Relaxed structures: P-3m1 Pr2O2S(01-11) on Fm-3m NaCl(100)

2 cells of Pr2O2S(01-11) on 4 of NaCl(100), with [2-1-10] along [011]; the film is strained by +2.1% and −1.8% in the plane and +0.3% along its normal. The learned potential PET-MAD placed the film on the substrate, for up to three pairs of terminations. DFT then relaxed up to 6 Å on each side of the interface, with the rest of the substrate held and the rest of the film rigid, and the same atoms of each slab alone.

The interface (28 Cl, 28 Na, 24 O, 24 Pr and 12 S atoms), relaxed in r2SCAN+rVV10:
116
Lattice="3.9255 0 0 0 15.7018 0 0 0 50.4" pbc="T T F"
Cl 1.966 1.96 7.149
Cl 1.966 5.886 7.149
Cl 1.966 9.811 7.149
Cl 1.966 13.737 7.149
Na 0.003 -0.001 7.255
Na 0.003 3.925 7.255
Na 0.003 7.85 7.255
Na 0.003 11.775 7.255
Cl 0.003 -0.001 9.994
Na 1.974 1.968 9.963
Cl 0.003 3.925 9.994
Na 1.974 5.893 9.963
Cl 0.003 7.85 9.994
Na 1.974 9.819 9.963
Cl 0.003 11.776 9.994
Na 1.974 13.744 9.963
Na 0 0 12.762
Cl 1.963 1.963 12.762
Na 0 3.925 12.762
Cl 1.963 5.888 12.762
Na 0 7.851 12.762
Cl 1.963 9.814 12.762
Na 0 11.776 12.762
Cl 1.963 13.739 12.762
Cl 0 0 15.537
Na 1.963 1.963 15.537
Cl 0 3.925 15.537
Na 1.963 5.888 15.537
Cl 0 7.851 15.537
Na 1.963 9.814 15.537
Cl 0 11.776 15.537
Na 1.963 13.739 15.537
Na 0 0 18.313
Cl 1.963 1.963 18.313
Na 0 3.925 18.313
Cl 1.963 5.888 18.313
Na 0 7.851 18.313
Cl 1.963 9.814 18.313
Na 0 11.776 18.313
Cl 1.963 13.739 18.313
Na 1.89 1.951 21.058
Cl 3.879 3.942 21.093
Na 1.981 5.904 21.143
Cl 0.072 7.839 21.112
Na 2.035 9.801 21.058
Cl 0.046 11.793 21.093
Na 1.944 13.755 21.144
Cl 3.853 15.69 21.112
Cl 1.573 1.942 23.769
Cl 2.352 9.793 23.769
Na 3.589 3.831 23.852
Na 0.336 11.682 23.852
Na 3.629 0.049 23.997
Cl 2.073 5.949 24.03
Na 0.295 7.9 23.998
Cl 1.852 13.799 24.03
O 3.107 3.615 26.102
O 0.816 11.466 26.102
S 3.046 0.182 26.829
Pr 1.128 2.527 26.768
S 0.878 8.033 26.829
Pr 2.795 10.378 26.768
Pr 2.974 5.741 27.084
Pr 0.95 13.592 27.084
O 1.049 4.691 27.878
O 2.875 12.542 27.878
O 1.027 2.007 29.073
O 2.896 9.858 29.073
Pr 2.983 0.888 29.814
Pr 0.94 8.739 29.814
S 2.945 6.45 29.979
S 0.978 14.301 29.979
Pr 1.008 4.17 30.182
Pr 2.916 12.02 30.182
O 2.973 3.056 30.919
O 0.952 10.907 30.919
O 2.941 0.416 32.168
O 0.978 8.267 32.168
Pr 2.942 7.131 32.933
Pr 0.979 14.982 32.933
S 0.98 4.858 33.088
S 2.943 12.709 33.088
Pr 2.946 2.581 33.248
Pr 0.983 10.432 33.248
O 0.982 1.446 34.016
O 2.945 9.297 34.016
O 2.941 6.675 35.267
O 0.978 14.526 35.267
Pr 0.979 5.54 36.032
Pr 2.942 13.391 36.032
S 2.943 3.267 36.187
S 0.98 11.118 36.187
Pr 0.983 0.989 36.347
Pr 2.946 8.84 36.347
O 0.982 7.706 37.115
O 2.945 15.557 37.115
O 0.978 5.084 38.365
O 2.941 12.934 38.365
Pr 2.941 3.962 39.12
Pr 0.979 11.812 39.12
S 0.978 1.671 39.31
S 2.941 9.522 39.31
Pr 0.981 7.241 39.501
Pr 2.944 15.092 39.501
O 2.944 6.108 40.264
O 0.981 13.959 40.264
O 2.941 3.453 41.419
O 0.979 11.304 41.419
Pr 0.977 2.39 42.202
Pr 2.94 10.241 42.202
S 2.942 0.131 42.548
S 0.979 7.982 42.548
Pr 2.942 5.603 42.607
Pr 0.979 13.454 42.607
O 0.98 4.49 43.187
O 2.943 12.341 43.187

The strained slab of P-3m1 Pr2O2S(01-11) alone (24 O, 24 Pr and 12 S atoms), relaxed in r2SCAN+rVV10:
60
Lattice="3.9255 0 0 0 15.7018 0 0 0 30.24" pbc="T T F"
O 2.944 3.695 6.616
O 0.981 11.546 6.616
Pr 0.981 2.601 7.225
Pr 2.944 10.452 7.225
S 2.944 0.197 7.28
S 0.981 8.048 7.28
Pr 2.944 5.801 7.629
Pr 0.981 13.651 7.629
O 0.981 4.734 8.394
O 2.944 12.585 8.394
O 0.981 2.051 9.53
O 2.944 9.902 9.53
Pr 2.944 0.929 10.274
Pr 0.981 8.78 10.274
S 2.944 6.49 10.481
S 0.981 14.341 10.481
Pr 0.982 4.2 10.671
Pr 2.944 12.051 10.671
O 2.945 3.086 11.4
O 0.982 10.937 11.4
O 2.942 0.46 12.65
O 0.979 8.311 12.65
Pr 2.943 7.176 13.415
Pr 0.98 15.027 13.415
S 0.981 4.903 13.57
S 2.944 12.753 13.57
Pr 2.947 2.625 13.73
Pr 0.984 10.476 13.73
O 0.983 1.491 14.498
O 2.946 9.342 14.498
O 2.942 6.719 15.749
O 0.979 14.57 15.749
Pr 0.98 5.584 16.513
Pr 2.943 13.435 16.513
S 2.944 3.311 16.669
S 0.981 11.162 16.669
Pr 0.984 1.034 16.828
Pr 2.947 8.884 16.828
O 0.983 7.75 17.597
O 2.946 15.601 17.597
O 0.979 5.128 18.847
O 2.942 12.979 18.847
Pr 2.942 4.006 19.602
Pr 0.98 11.857 19.602
S 0.979 1.715 19.792
S 2.942 9.566 19.792
Pr 0.982 7.285 19.982
Pr 2.945 15.136 19.982
O 2.945 6.153 20.746
O 0.982 14.004 20.746
O 2.942 3.498 21.901
O 0.98 11.348 21.901
Pr 0.978 2.434 22.684
Pr 2.941 10.285 22.684
S 2.943 0.175 23.03
S 0.98 8.026 23.03
Pr 2.943 5.647 23.089
Pr 0.98 13.498 23.089
O 0.981 4.534 23.669
O 2.944 12.385 23.669
